Relaxed structures from a DFT study of S on As's site at the Ga core of the Lomer edge dislocation in GaAs (F-43m)

They can include metastable forms and reference structures, such as a clean host or a free molecule. Learned potentials proposed many of the starting structures, and made any amorphous part.

The defect in the dipole's cell (As279Ga280S, net moment 1 μB), relaxed in r2SCAN:
560
Lattice="19.9079 -20.1493 -2.0116 19.9108 20.1493 1.9971 0 0 16.0337" pbc="T T T"
Ga 19.951 -18 -0.008
As 22.047 -16.563 -0.01
As 18.081 -16.501 -0.007
Ga 24.437 -12.286 -0.01
Ga 20.447 -12.245 -0.008
Ga 16.546 -12.143 -0.006
Ga 12.633 -11.986 -0.005
As 26.512 -10.888 -0.011
As 18.533 -10.755 -0.007
As 22.46 -10.811 -0.009
As 10.616 -10.681 -0.005
As 14.636 -10.679 -0.005
Ga 8.629 -6.701 -0.005
Ga 12.593 -6.665 0.006
Ga 16.504 -6.568 -0.007
Ga 20.374 -6.476 -0.008
Ga 24.387 -6.467 -0.01
Ga 28.479 -6.385 -0.011
Ga 32.574 -6.385 -0.012
As 10.59 -5.356 -0.011
As 6.751 -5.215 -0.005
As 14.505 -5.227 -0.009
As 18.356 -5.037 -0.007
As 22.322 -5.027 -0.009
As 26.364 -4.977 -0.009
As 34.689 -4.975 -0.014
As 30.526 -4.866 -0.012
Ga 11.861 -1.259 0.003
Ga 9.423 -1.222 -0.024
Ga 5.545 -0.819 -0.015
Ga 15.679 -0.82 -0.009
Ga 1.54 -0.74 -0.002
Ga 19.692 -0.741 -0.008
Ga 23.731 -0.698 -0.008
Ga 37.322 -0.697 -0.015
Ga 27.805 -0.625 -0.011
Ga 33.247 -0.624 -0.012
As 19.557 -19.402 1.995
Ga 18.3 -15.089 1.997
Ga 22.261 -15.14 1.995
As 20.335 -13.666 1.997
As 24.35 -13.741 1.994
As 16.476 -13.519 1.998
Ga 18.535 -9.362 1.997
Ga 22.463 -9.365 1.996
Ga 26.505 -9.398 1.993
Ga 10.618 -9.344 2
Ga 14.629 -9.334 1.999
As 8.605 -8.031 2.002
As 12.62 -8.018 2
As 16.58 -7.935 1.998
As 20.474 -7.901 1.996
As 24.47 -7.928 1.995
As 28.51 -7.883 1.993
Ga 10.626 -4.051 2.001
Ga 6.865 -3.868 2.002
Ga 14.396 -3.88 1.999
Ga 18.158 -3.626 1.998
Ga 22.132 -3.595 1.995
Ga 26.228 -3.519 1.995
Ga 34.829 -3.518 1.991
Ga 30.527 -3.368 1.993
S 8.82 -2.562 2
As 12.43 -2.53 2.002
As 5.169 -2.202 2.002
As 16.099 -2.212 1.999
As 20.043 -2.146 1.997
As 24.058 -2.118 1.997
As 37.003 -2.117 1.989
As 28.221 -2.018 1.994
As 32.834 -2.018 1.992
Ga 8.193 1.929 2.001
Ga 13.041 1.918 2
Ga 4.057 2.103 2.003
Ga 17.176 2.102 1.997
Ga 21.19 2.147 1.997
Ga 25.115 2.21 1.995
Ga 35.936 2.21 1.991
Ga 28.788 2.675 1.995
Ga 32.258 2.672 1.991
As 10.614 3.113 2
As 6.244 3.47 2.001
As 14.987 3.468 1.999
As 19.095 3.586 1.998
As 23.058 3.648 1.996
As 26.766 3.93 1.994
As 34.282 3.927 1.991
As 30.524 4.271 1.992
Ga 8.603 7.722 2.001
Ga 12.631 7.72 2
Ga 16.707 7.863 1.999
Ga 20.695 7.906 1.997
Ga 24.592 8.004 1.995
Ga 28.51 8.162 1.994
As 10.617 9.242 2
As 14.63 9.26 2
As 18.682 9.34 1.998
As 22.609 9.398 1.996
As 26.502 9.465 1.993
Ga 24.648 13.596 2.006
Ga 16.757 13.683 1.999
Ga 20.769 13.674 1.998
As 18.824 15.125 1.998
As 22.789 15.115 1.995
Ga 19.952 -18.001 4
As 22.049 -16.565 3.998
As 18.082 -16.502 4.001
Ga 24.437 -12.287 3.999
Ga 20.447 -12.246 4.001
Ga 16.546 -12.143 4.002
Ga 12.633 -11.986 4.004
As 26.512 -10.889 3.997
As 18.533 -10.755 4.002
As 22.46 -10.811 4
As 10.616 -10.681 4.005
As 14.636 -10.679 4.002
Ga 8.629 -6.701 4.008
Ga 12.593 -6.666 3.994
Ga 16.504 -6.568 4.003
Ga 20.375 -6.477 4.001
Ga 24.387 -6.467 3.999
Ga 28.479 -6.386 3.998
Ga 32.574 -6.385 3.997
As 10.591 -5.356 4.013
As 6.751 -5.216 4.009
As 14.505 -5.227 4.007
As 18.357 -5.038 4.002
As 22.322 -5.027 4
As 26.364 -4.977 3.999
As 34.689 -4.975 3.995
As 30.526 -4.867 3.997
Ga 11.858 -1.261 4.001
Ga 9.422 -1.223 4.024
Ga 5.545 -0.82 4.019
Ga 15.679 -0.82 4.005
Ga 1.54 -0.739 4.01
Ga 19.692 -0.741 4.001
Ga 23.731 -0.698 4.001
Ga 37.322 -0.697 3.993
Ga 27.805 -0.625 3.997
Ga 33.247 -0.624 3.996
As 7.745 0.511 3.98
As 13.471 0.532 4.002
As 3.678 0.699 4.006
As 17.55 0.698 4.001
As 21.584 0.747 4.001
As 25.614 0.829 3.999
As 35.439 0.828 3.995
As 29.278 1.338 3.999
As 31.768 1.335 3.995
Ga 10.615 4.641 4.007
Ga 6.409 4.914 4.006
Ga 14.827 4.912 4.004
Ga 18.882 5.009 4.003
Ga 22.84 5.059 4
Ga 26.677 5.301 3.999
Ga 34.374 5.298 3.995
Ga 30.526 5.569 3.997
As 8.584 6.215 4.005
As 12.65 6.213 4.004
As 16.793 6.41 4.003
As 20.807 6.485 4.001
As 24.662 6.629 4
As 28.516 6.831 3.998
As 32.536 6.831 3.996
Ga 10.618 10.748 4.005
Ga 14.638 10.751 4.004
Ga 18.679 10.785 4.002
Ga 22.607 10.79 4
Ga 26.51 10.804 3.999
As 16.673 12.222 4.003
As 24.567 12.216 3.999
As 12.634 12.267 4.004
As 20.668 12.25 4.001
Ga 23.007 16.52 4
Ga 19.023 16.555 4.002
As 21.121 18.003 4.001
As 19.553 -19.4 6.005
Ga 18.3 -15.089 6.005
Ga 22.261 -15.142 6.003
As 20.336 -13.667 6.005
As 24.353 -13.747 5.999
As 16.476 -13.52 6.006
Ga 18.535 -9.362 6.006
Ga 22.464 -9.366 6.005
Ga 26.505 -9.399 6.002
Ga 10.618 -9.339 6.008
Ga 14.624 -9.328 6.002
As 8.606 -8.027 6.015
As 12.617 -8.008 6.001
As 16.579 -7.934 6.008
As 20.475 -7.901 6.005
As 24.47 -7.929 6.003
As 28.509 -7.883 6.002
Ga 10.613 -4.031 6.026
Ga 6.833 -3.859 6.021
Ga 14.394 -3.861 6.008
Ga 18.167 -3.625 6.006
Ga 22.136 -3.595 6.004
Ga 26.229 -3.519 6.003
Ga 34.822 -3.517 5.999
Ga 30.525 -3.368 6.001
As 8.786 -2.517 6.002
As 12.436 -2.518 6.016
As 5.112 -2.213 6.016
As 16.114 -2.212 6.008
As 20.05 -2.146 6.005
As 24.061 -2.117 6.005
As 36.989 -2.116 5.997
As 28.222 -2.018 6.002
As 32.828 -2.017 6
Ga 8.2 1.896 6.007
Ga 13.043 1.914 6.011
Ga 4.059 2.1 6.012
Ga 17.178 2.101 6.006
Ga 21.191 2.147 6.006
Ga 25.116 2.21 6.004
Ga 35.937 2.209 5.999
Ga 28.788 2.675 6.003
Ga 32.258 2.672 5.999
As 10.616 3.106 6.008
As 6.255 3.454 6
As 14.988 3.466 6.006
As 19.096 3.585 6.007
As 23.059 3.648 6.004
As 26.766 3.93 6.003
As 34.282 3.927 6
As 30.524 4.271 6.001
Ga 8.603 7.721 6.01
Ga 12.631 7.719 6.009
Ga 16.707 7.863 6.007
Ga 20.695 7.906 6.005
Ga 24.592 8.004 6.004
Ga 28.51 8.163 6.002
As 10.617 9.241 6.009
As 14.63 9.26 6.008
As 18.683 9.34 6.006
As 22.61 9.398 6.004
As 26.502 9.465 6.004
Ga 24.647 13.595 5.993
Ga 16.757 13.683 6.007
Ga 20.769 13.674 6.004
As 18.824 15.125 6.006
As 22.789 15.115 6.005
Ga 19.949 -18 8.009
As 22.046 -16.564 8.007
As 18.08 -16.5 8.01
Ga 24.44 -12.294 8.006
Ga 20.448 -12.246 8.009
Ga 16.545 -12.141 8.008
Ga 12.633 -11.984 8.012
As 26.512 -10.891 8.006
As 18.534 -10.754 8.01
As 22.463 -10.815 8.008
As 10.616 -10.677 8.013
As 14.635 -10.675 8.008
Ga 8.629 -6.68 8.016
Ga 12.602 -6.676 8.012
Ga 16.502 -6.563 8.011
Ga 20.376 -6.476 8.009
Ga 24.388 -6.467 8.007
Ga 28.478 -6.385 8.006
Ga 32.572 -6.385 8.005
As 10.613 -5.37 8.019
As 6.727 -5.226 8.017
As 14.504 -5.223 8.012
As 18.359 -5.038 8.01
As 22.324 -5.027 8.008
As 26.364 -4.977 8.008
As 34.686 -4.976 8.003
As 30.525 -4.866 8.005
Ga 9.402 -1.226 8.014
Ga 11.836 -1.23 8.019
Ga 5.548 -0.818 8.019
Ga 15.684 -0.819 8.013
Ga 1.536 -0.739 8.018
Ga 19.696 -0.74 8.01
Ga 23.733 -0.698 8.009
Ga 37.319 -0.697 8.002
Ga 27.806 -0.625 8.006
Ga 33.245 -0.624 8.005
As 7.748 0.53 8.016
As 13.484 0.532 8.012
As 3.676 0.698 8.016
As 17.556 0.699 8.01
As 21.588 0.747 8.01
As 25.615 0.829 8.008
As 35.437 0.829 8.003
As 29.278 1.338 8.008
As 31.767 1.337 8.004
Ga 10.616 4.637 8.014
Ga 6.413 4.903 8.009
Ga 14.828 4.91 8.011
Ga 18.883 5.009 8.011
Ga 22.841 5.059 8.009
Ga 26.677 5.302 8.008
Ga 34.374 5.299 8.004
Ga 30.527 5.57 8.005
As 8.585 6.212 8.012
As 12.65 6.211 8.012
As 16.793 6.409 8.011
As 20.807 6.485 8.009
As 24.662 6.63 8.008
As 28.516 6.832 8.007
As 32.536 6.832 8.005
Ga 10.618 10.747 8.013
Ga 14.638 10.751 8.013
Ga 18.68 10.786 8.01
Ga 22.613 10.797 8.004
Ga 26.511 10.81 8.007
As 16.673 12.222 8.011
As 24.572 12.227 8.001
As 12.634 12.266 8.013
As 20.67 12.252 8.009
Ga 22.971 16.525 8.012
Ga 19.005 16.555 8.011
As 21.089 18.005 8.01
As 19.553 -19.4 10.013
Ga 18.298 -15.087 10.014
Ga 22.261 -15.141 10.012
As 20.336 -13.667 10.014
As 24.353 -13.746 10.014
As 16.475 -13.516 10.015
Ga 18.534 -9.36 10.014
Ga 22.464 -9.367 10.011
Ga 26.504 -9.399 10.009
Ga 10.617 -9.335 10.017
Ga 14.629 -9.335 10.015
As 8.604 -8.022 10.018
As 12.624 -8.018 10.016
As 16.579 -7.932 10.015
As 20.476 -7.901 10.013
As 24.47 -7.929 10.011
As 28.509 -7.883 10.01
Ga 10.615 -4.029 10.018
Ga 6.842 -3.858 10.018
Ga 14.393 -3.861 10.016
Ga 18.168 -3.625 10.014
Ga 22.137 -3.595 10.012
Ga 26.229 -3.519 10.012
Ga 34.821 -3.518 10.007
Ga 30.525 -3.368 10.01
As 8.793 -2.512 10.017
As 12.44 -2.515 10.018
As 5.117 -2.214 10.019
As 16.115 -2.213 10.015
As 20.052 -2.146 10.014
As 24.062 -2.117 10.014
As 36.988 -2.116 10.006
As 28.222 -2.018 10.01
As 32.828 -2.017 10.009
Ga 8.192 1.918 10.018
Ga 13.05 1.914 10.016
Ga 4.056 2.102 10.02
Ga 17.18 2.102 10.014
Ga 21.192 2.147 10.014
Ga 25.116 2.211 10.012
Ga 35.935 2.21 10.008
Ga 28.788 2.676 10.012
Ga 32.258 2.673 10.008
As 10.618 3.107 10.017
As 6.245 3.466 10.018
As 14.991 3.468 10.016
As 19.098 3.587 10.016
As 23.06 3.648 10.013
As 26.766 3.931 10.012
As 34.282 3.928 10.008
As 30.524 4.272 10.01
Ga 8.602 7.718 10.017
Ga 12.631 7.718 10.017
Ga 16.707 7.863 10.016
Ga 20.697 7.909 10.012
Ga 24.592 8.006 10.012
Ga 28.51 8.166 10.01
As 10.617 9.24 10.017
As 14.63 9.26 10.017
As 18.682 9.34 10.014
As 22.611 9.402 10.01
As 26.502 9.468 10.012
Ga 24.639 13.587 10.012
Ga 16.754 13.683 10.015
Ga 20.765 13.674 10.014
As 18.818 15.123 10.015
As 22.781 15.111 10.014
Ga 19.951 -18.001 12.017
As 22.049 -16.565 12.016
As 18.082 -16.501 12.018
Ga 24.436 -12.286 12.014
Ga 20.447 -12.245 12.017
Ga 16.544 -12.14 12.021
Ga 12.632 -11.984 12.02
As 26.512 -10.889 12.014
As 18.533 -10.754 12.018
As 22.459 -10.811 12.016
As 10.616 -10.677 12.02
As 14.635 -10.675 12.023
Ga 8.629 -6.68 12.021
Ga 12.602 -6.676 12.02
Ga 16.502 -6.563 12.019
Ga 20.376 -6.477 12.017
Ga 24.388 -6.467 12.015
Ga 28.478 -6.385 12.014
Ga 32.572 -6.385 12.013
As 10.613 -5.369 12.016
As 6.727 -5.225 12.02
As 14.504 -5.223 12.02
As 18.359 -5.038 12.018
As 22.324 -5.027 12.016
As 26.364 -4.977 12.016
As 34.686 -4.976 12.011
As 30.525 -4.866 12.014
Ga 9.403 -1.225 12.02
Ga 11.837 -1.23 12.016
Ga 5.548 -0.818 12.018
Ga 15.685 -0.819 12.018
Ga 1.536 -0.739 12.024
Ga 19.696 -0.74 12.017
Ga 23.733 -0.698 12.018
Ga 37.319 -0.697 12.01
Ga 27.806 -0.625 12.015
Ga 33.245 -0.624 12.013
As 7.748 0.529 12.02
As 13.485 0.532 12.02
As 3.676 0.698 12.024
As 17.556 0.699 12.018
As 21.588 0.747 12.019
As 25.615 0.829 12.016
As 35.437 0.829 12.012
As 29.278 1.338 12.016
As 31.767 1.336 12.012
Ga 10.616 4.637 12.02
Ga 6.413 4.904 12.027
Ga 14.828 4.911 12.021
Ga 18.884 5.011 12.02
Ga 22.841 5.061 12.017
Ga 26.677 5.303 12.016
Ga 34.374 5.3 12.012
Ga 30.526 5.572 12.014
As 8.585 6.212 12.023
As 12.65 6.212 12.021
As 16.794 6.41 12.021
As 20.808 6.488 12.018
As 24.662 6.631 12.017
As 28.516 6.835 12.015
As 32.537 6.833 12.013
Ga 10.617 10.747 12.021
Ga 14.637 10.75 12.021
Ga 18.678 10.785 12.019
Ga 22.607 10.791 12.017
Ga 26.511 10.812 12.016
As 16.671 12.221 12.019
As 20.666 12.25 12.018
As 24.563 12.218 12.016
As 12.632 12.266 12.021
Ga 22.973 16.526 12.017
Ga 19.004 16.555 12.019
As 21.089 18.004 12.018
As 19.557 -19.401 14.022
Ga 18.3 -15.089 14.022
Ga 22.261 -15.14 14.019
As 20.335 -13.666 14.022
As 24.349 -13.741 14.019
As 16.476 -13.519 14.023
Ga 18.534 -9.361 14.022
Ga 22.463 -9.365 14.021
Ga 26.504 -9.398 14.018
Ga 10.618 -9.339 14.025
Ga 14.623 -9.328 14.029
As 8.606 -8.027 14.021
As 12.616 -8.007 14.032
As 16.578 -7.934 14.022
As 20.474 -7.9 14.022
As 24.47 -7.928 14.02
As 28.509 -7.883 14.018
Ga 10.612 -4.031 14.009
Ga 6.832 -3.859 14.016
Ga 14.393 -3.861 14.023
Ga 18.166 -3.626 14.022
Ga 22.136 -3.595 14.02
Ga 26.229 -3.519 14.02
Ga 34.821 -3.518 14.016
Ga 30.525 -3.368 14.018
As 8.785 -2.517 14.032
As 12.435 -2.518 14.021
As 5.111 -2.213 14.022
As 16.113 -2.212 14.022
As 20.05 -2.146 14.022
As 24.061 -2.118 14.022
As 36.989 -2.116 14.014
As 28.222 -2.018 14.019
As 32.828 -2.017 14.018
Ga 8.201 1.897 14.028
Ga 13.044 1.914 14.02
Ga 4.059 2.1 14.028
Ga 17.178 2.102 14.022
Ga 21.191 2.147 14.022
Ga 25.116 2.211 14.02
Ga 35.937 2.21 14.016
Ga 28.788 2.675 14.02
Ga 32.258 2.673 14.016
As 10.617 3.106 14.026
As 6.255 3.454 14.036
As 14.988 3.466 14.026
As 19.096 3.586 14.024
As 23.059 3.648 14.021
As 26.766 3.931 14.02
As 34.282 3.927 14.017
As 30.524 4.272 14.018
Ga 8.603 7.721 14.025
Ga 12.632 7.72 14.025
Ga 16.707 7.864 14.025
Ga 20.697 7.909 14.024
Ga 24.592 8.006 14.021
Ga 28.51 8.167 14.02
As 10.617 9.242 14.025
As 14.63 9.26 14.025
As 18.683 9.341 14.023
As 22.611 9.402 14.025
As 26.502 9.468 14.019
Ga 24.639 13.587 14.02
Ga 16.754 13.683 14.024
Ga 20.765 13.674 14.022
As 18.818 15.123 14.023
As 22.782 15.111 14.02
As 13.473 0.533 16.03
As 3.678 0.699 16.034
As 17.551 0.699 16.027
As 21.585 0.747 16.027
As 25.614 0.829 16.024
As 35.439 0.828 16.02
As 29.278 1.338 16.024
As 31.768 1.336 16.021
Ga 10.615 4.641 16.027
Ga 6.409 4.914 16.03
Ga 14.827 4.912 16.028
Ga 18.882 5.009 16.028
Ga 22.84 5.059 16.025
Ga 26.676 5.302 16.024
Ga 34.374 5.299 16.021
Ga 30.526 5.57 16.022
As 8.584 6.215 16.03
As 12.649 6.213 16.029
As 16.793 6.41 16.029
As 20.806 6.485 16.026
As 24.662 6.63 16.024
As 28.516 6.832 16.022
As 32.536 6.832 16.021
Ga 10.618 10.748 16.03
Ga 14.638 10.751 16.03
Ga 18.68 10.786 16.028
Ga 22.613 10.797 16.03
Ga 26.51 10.81 16.024
As 16.673 12.222 16.028
As 24.572 12.227 16.031
As 12.634 12.267 16.029
As 20.67 12.252 16.027
Ga 22.971 16.525 16.022
Ga 19.005 16.555 16.027
As 21.089 18.005 16.025
As 7.745 0.511 16.054
